Relaxed structures from a DFT study of these cases:
- P in place of one Mo atom in the top plane of the Mo(100) surface
- P in place of one Mo atom 1.4 Å below the Mo(100) surface
- P in place of one Mo atom 3.0 Å below the Mo(100) surface
- P in place of one Mo atom 4.6 Å below the Mo(100) surface

They can include metastable forms, forms that only their symmetry keeps from distorting, and reference structures, such as a clean host or a free molecule. Many lattices were held, and may come from another functional. Learned potentials proposed many of the starting structures, and made any amorphous part.

A slab (55 Mo and 1 P atoms), relaxed in rev-vdW-DF2 with the first 16 atoms held:
56
Lattice="8.9059 0 0 0 8.9059 0 0 0 22.9" pbc="T T F"
Mo 2.227 0 5.5
Mo 6.679 0 5.5
Mo 0 2.227 5.5
Mo 4.453 2.227 5.5
Mo 2.227 4.453 5.5
Mo 6.679 4.453 5.5
Mo 0 6.679 5.5
Mo 4.453 6.679 5.5
Mo 0 0 7.074
Mo 4.453 0 7.074
Mo 2.227 2.227 7.074
Mo 6.679 2.227 7.074
Mo 0 4.453 7.074
Mo 4.453 4.453 7.074
Mo 2.227 6.679 7.074
Mo 6.679 6.679 7.074
Mo 2.229 -0.001 8.614
Mo -0.001 2.226 8.622
Mo 4.453 2.226 8.616
Mo 2.229 4.453 8.614
Mo 6.679 4.456 8.621
Mo 0 6.679 8.622
Mo 4.454 6.679 8.64
Mo 6.679 8.903 8.621
Mo 2.227 2.226 10.218
Mo 6.673 2.226 10.204
Mo 4.452 4.458 10.225
Mo 8.905 4.457 10.209
Mo 2.231 6.679 10.226
Mo 6.675 6.679 10.223
Mo 4.452 8.901 10.226
Mo 8.905 8.902 10.21
Mo 2.232 0.004 11.746
Mo 4.444 2.226 11.732
Mo 2.232 4.448 11.746
Mo 0.005 6.679 11.748
Mo 0.011 2.227 11.782
Mo 6.68 4.462 11.778
Mo 4.439 6.679 11.804
Mo 6.68 8.897 11.778
Mo 6.649 2.226 13.324
Mo 4.438 0.039 13.393
Mo 2.24 2.226 13.419
Mo 4.439 4.413 13.393
Mo 0.035 4.457 13.361
Mo 2.176 6.679 13.378
Mo 6.683 6.679 13.403
Mo 0.035 8.901 13.361
P 4.423 6.679 14.538
Mo 2.198 0.034 14.754
Mo 6.925 0.144 14.839
Mo 4.502 2.228 14.759
Mo 8.676 2.228 14.823
Mo 6.924 4.308 14.84
Mo 2.199 4.417 14.755
Mo 8.738 6.679 14.785

A slab (55 Mo and 1 P atoms), relaxed in rev-vdW-DF2 with the first 16 atoms held:
56
Lattice="8.9059 0 0 0 8.9059 0 0 0 22.9" pbc="T T F"
Mo 2.227 0 5.5
Mo 6.679 0 5.5
Mo 0 2.227 5.5
Mo 4.453 2.227 5.5
Mo 2.227 4.453 5.5
Mo 6.679 4.453 5.5
Mo 0 6.679 5.5
Mo 4.453 6.679 5.5
Mo 0 0 7.074
Mo 4.453 0 7.074
Mo 2.227 2.227 7.074
Mo 6.679 2.227 7.074
Mo 0 4.453 7.074
Mo 4.453 4.453 7.074
Mo 2.227 6.679 7.074
Mo 6.679 6.679 7.074
Mo 2.228 0.002 8.62
Mo 6.678 0.002 8.62
Mo 0 2.226 8.608
Mo 4.453 2.225 8.637
Mo 2.226 4.452 8.618
Mo 6.679 4.451 8.618
Mo 0 6.679 8.636
Mo 4.453 6.681 8.637
Mo 2.228 2.223 10.215
Mo 6.678 2.223 10.215
Mo 0 4.454 10.217
Mo 4.453 4.455 10.202
Mo 2.236 6.677 10.207
Mo 6.67 6.676 10.207
Mo 0 8.897 10.202
Mo 4.453 8.9 10.209
Mo 0 2.242 11.738
Mo 4.453 2.228 11.804
Mo 2.232 4.462 11.759
Mo 6.674 4.462 11.759
Mo -0.001 6.672 11.8
Mo 4.453 6.667 11.808
Mo 2.222 8.89 11.764
Mo 6.684 8.889 11.763
Mo -0.001 0.033 13.336
Mo 4.453 8.873 13.339
Mo 2.225 2.239 13.384
Mo 6.68 2.238 13.382
Mo 0 4.448 13.402
Mo 4.453 4.469 13.366
Mo 2.22 6.671 13.373
Mo 6.685 6.67 13.375
Mo -0.001 2.174 14.725
Mo 2.253 4.436 14.744
Mo 6.653 4.433 14.743
Mo 4.453 2.303 14.837
Mo 0.002 6.873 14.782
Mo 2.26 8.864 14.81
Mo 6.647 8.864 14.81
P 4.453 0.071 15.887

A slab (55 Mo and 1 P atoms), relaxed in rev-vdW-DF2 with the first 16 atoms held:
56
Lattice="8.9059 0 0 0 8.9059 0 0 0 22.9" pbc="T T F"
Mo 2.227 0 5.5
Mo 6.679 0 5.5
Mo 0 2.227 5.5
Mo 4.453 2.227 5.5
Mo 2.227 4.453 5.5
Mo 6.679 4.453 5.5
Mo 0 6.679 5.5
Mo 4.453 6.679 5.5
Mo 0 0 7.074
Mo 4.453 0 7.074
Mo 2.227 2.227 7.074
Mo 6.679 2.227 7.074
Mo 0 4.453 7.074
Mo 4.453 4.453 7.074
Mo 2.227 6.679 7.074
Mo 6.679 6.679 7.074
Mo 6.679 0.007 8.627
Mo 0.006 2.23 8.619
Mo 4.447 2.23 8.619
Mo 6.679 4.45 8.622
Mo 2.226 4.46 8.639
Mo 0 6.676 8.625
Mo 4.453 6.676 8.625
Mo 2.226 8.904 8.628
Mo 0.002 0.004 10.199
Mo 4.451 0.004 10.199
Mo 2.226 2.215 10.209
Mo 6.679 2.228 10.226
Mo 0 4.445 10.214
Mo 4.453 4.445 10.214
Mo 2.226 6.701 10.197
Mo 6.679 6.675 10.202
Mo 2.227 0.042 11.784
Mo 0.003 2.212 11.775
Mo 4.45 2.212 11.775
Mo 2.226 4.465 11.809
Mo 6.679 4.46 11.783
Mo 0.015 6.669 11.765
Mo 4.438 6.669 11.765
Mo 6.679 8.904 11.757
Mo 6.679 6.672 13.338
Mo 4.522 8.854 13.324
Mo 8.837 8.854 13.324
Mo 6.679 2.259 13.379
Mo 0.001 4.409 13.404
Mo 4.452 4.409 13.404
Mo 2.227 6.765 13.351
P 2.226 2.701 13.498
Mo 2.227 0.582 14.519
Mo 4.456 2.076 14.741
Mo 8.903 2.076 14.742
Mo 6.68 0.214 14.798
Mo 6.679 4.726 14.821
Mo 4.467 6.476 14.807
Mo 8.892 6.476 14.808
Mo 2.226 4.815 14.882

A slab (55 Mo and 1 P atoms), relaxed in rev-vdW-DF2 with the first 16 atoms held:
56
Lattice="8.9059 0 0 0 8.9059 0 0 0 22.9" pbc="T T F"
Mo 2.227 0 5.5
Mo 6.679 0 5.5
Mo 0 2.227 5.5
Mo 4.453 2.227 5.5
Mo 2.227 4.453 5.5
Mo 6.679 4.453 5.5
Mo 0 6.679 5.5
Mo 4.453 6.679 5.5
Mo 0 0 7.074
Mo 4.453 0 7.074
Mo 2.227 2.227 7.074
Mo 6.679 2.227 7.074
Mo 0 4.453 7.074
Mo 4.453 4.453 7.074
Mo 2.227 6.679 7.074
Mo 6.679 6.679 7.074
Mo 2.227 0.004 8.635
Mo 6.679 0.002 8.617
Mo 0.004 2.226 8.632
Mo 4.449 2.226 8.632
Mo 2.227 4.449 8.635
Mo 6.68 4.45 8.618
Mo 0.003 6.68 8.617
Mo 4.45 6.679 8.617
Mo 2.226 2.227 10.195
Mo 6.68 2.227 10.209
Mo 0.001 4.457 10.209
Mo 4.452 4.458 10.209
Mo 2.227 6.68 10.217
Mo 6.679 6.68 10.213
Mo 0.002 8.902 10.209
Mo 4.452 8.902 10.209
Mo 6.68 4.459 11.744
Mo 0.005 6.68 11.743
Mo 4.448 6.679 11.743
Mo 6.68 8.9 11.744
Mo 2.227 0.01 11.795
Mo 4.462 2.227 11.771
Mo 8.899 2.227 11.772
Mo 2.227 4.443 11.794
P 2.228 2.227 12.969
Mo 6.681 2.226 13.407
Mo 4.517 4.535 13.373
Mo 8.842 4.536 13.372
Mo 2.227 6.679 13.419
Mo 6.68 6.68 13.415
Mo 4.517 8.824 13.373
Mo 8.843 8.824 13.373
Mo 2.227 0.494 14.669
Mo 0.237 2.23 14.65
Mo 4.215 2.227 14.651
Mo 2.226 3.962 14.669
Mo 6.681 0.065 14.761
Mo 6.68 4.382 14.761
Mo 0.082 6.68 14.769
Mo 4.373 6.68 14.769

A slab (55 Mo and 1 P atoms), relaxed in rev-vdW-DF2 with the first 16 atoms held:
56
Lattice="8.9059 0 0 0 8.9059 0 0 0 22.9" pbc="T T F"
Mo 2.227 0 5.5
Mo 6.679 0 5.5
Mo 0 2.227 5.5
Mo 4.453 2.227 5.5
Mo 2.227 4.453 5.5
Mo 6.679 4.453 5.5
Mo 0 6.679 5.5
Mo 4.453 6.679 5.5
Mo 0 0 7.074
Mo 4.453 0 7.074
Mo 2.227 2.227 7.074
Mo 6.679 2.227 7.074
Mo 0 4.453 7.074
Mo 4.453 4.453 7.074
Mo 2.227 6.679 7.074
Mo 6.679 6.679 7.074
Mo 6.679 0.001 8.636
Mo 4.455 2.229 8.624
Mo 8.904 2.229 8.624
Mo 2.227 4.448 8.636
Mo 6.679 4.455 8.625
Mo 0 6.679 8.619
Mo 4.453 6.679 8.619
Mo 2.226 8.903 8.621
Mo 2.226 2.217 10.202
Mo 6.679 2.235 10.207
Mo 4.456 4.452 10.201
Mo 8.903 4.452 10.201
Mo 2.226 6.681 10.201
Mo 6.679 6.681 10.195
Mo 0.002 8.903 10.204
Mo 4.451 8.903 10.204
P 6.68 4.462 11.592
Mo 0.005 2.214 11.767
Mo 4.447 2.214 11.766
Mo 2.226 4.44 11.76
Mo 0.012 6.685 11.765
Mo 4.44 6.685 11.765
Mo 2.226 8.899 11.777
Mo 6.679 8.892 11.766
Mo 6.68 2.199 13.337
Mo 4.473 4.45 13.33
Mo 8.885 4.45 13.33
Mo 6.68 6.645 13.327
Mo 0 0.007 13.374
Mo 4.452 0.006 13.374
Mo 2.227 2.208 13.376
Mo 2.226 6.644 13.373
Mo 6.679 4.254 14.742
Mo 4.458 2.401 14.767
Mo 8.904 2.402 14.767
Mo 2.228 4.296 14.772
Mo 4.456 6.848 14.777
Mo 8.9 6.848 14.776
Mo 2.225 8.701 14.797
Mo 6.677 8.681 14.792

A slab (55 Mo and 1 P atoms), relaxed in rev-vdW-DF2 with the first 16 atoms held:
56
Lattice="8.9059 0 0 0 8.9059 0 0 0 22.9" pbc="T T F"
Mo 2.227 0 5.5
Mo 6.679 0 5.5
Mo 0 2.227 5.5
Mo 4.453 2.227 5.5
Mo 2.227 4.453 5.5
Mo 6.679 4.453 5.5
Mo 0 6.679 5.5
Mo 4.453 6.679 5.5
Mo 0 0 7.074
Mo 4.453 0 7.074
Mo 2.227 2.227 7.074
Mo 6.679 2.227 7.074
Mo 0 4.453 7.074
Mo 4.453 4.453 7.074
Mo 2.227 6.679 7.074
Mo 6.679 6.679 7.074
Mo 2.216 0 8.63
Mo 6.691 0 8.629
Mo 4.45 2.228 8.614
Mo 8.904 2.213 8.629
Mo 2.227 4.453 8.615
Mo 6.682 4.453 8.616
Mo 4.45 6.678 8.614
Mo 8.904 6.693 8.629
Mo 4.461 0 10.198
P 8.899 0 10.213
Mo 2.226 2.223 10.193
Mo 6.675 2.23 10.195
Mo -0.001 4.453 10.199
Mo 4.453 4.453 10.203
Mo 2.226 6.683 10.193
Mo 6.675 6.676 10.195
Mo 2.236 0 11.748
Mo 6.709 0 11.748
Mo 8.902 2.225 11.748
Mo 8.902 6.681 11.748
Mo 4.45 2.228 11.764
Mo 2.237 4.453 11.757
Mo 6.683 4.453 11.771
Mo 4.45 6.677 11.764
Mo 0.02 0 13.318
Mo 4.477 0 13.334
Mo 2.201 2.224 13.343
Mo 6.654 2.227 13.343
Mo 0.039 4.453 13.338
Mo 2.201 6.682 13.343
Mo 6.654 6.679 13.343
Mo 4.471 4.453 13.36
Mo 2.437 0 14.781
Mo 6.951 0.001 14.79
Mo 4.232 2.199 14.781
Mo 8.674 2.216 14.786
Mo 2.427 4.453 14.776
Mo 6.936 4.453 14.794
Mo 4.232 6.706 14.781
Mo 8.674 6.691 14.786
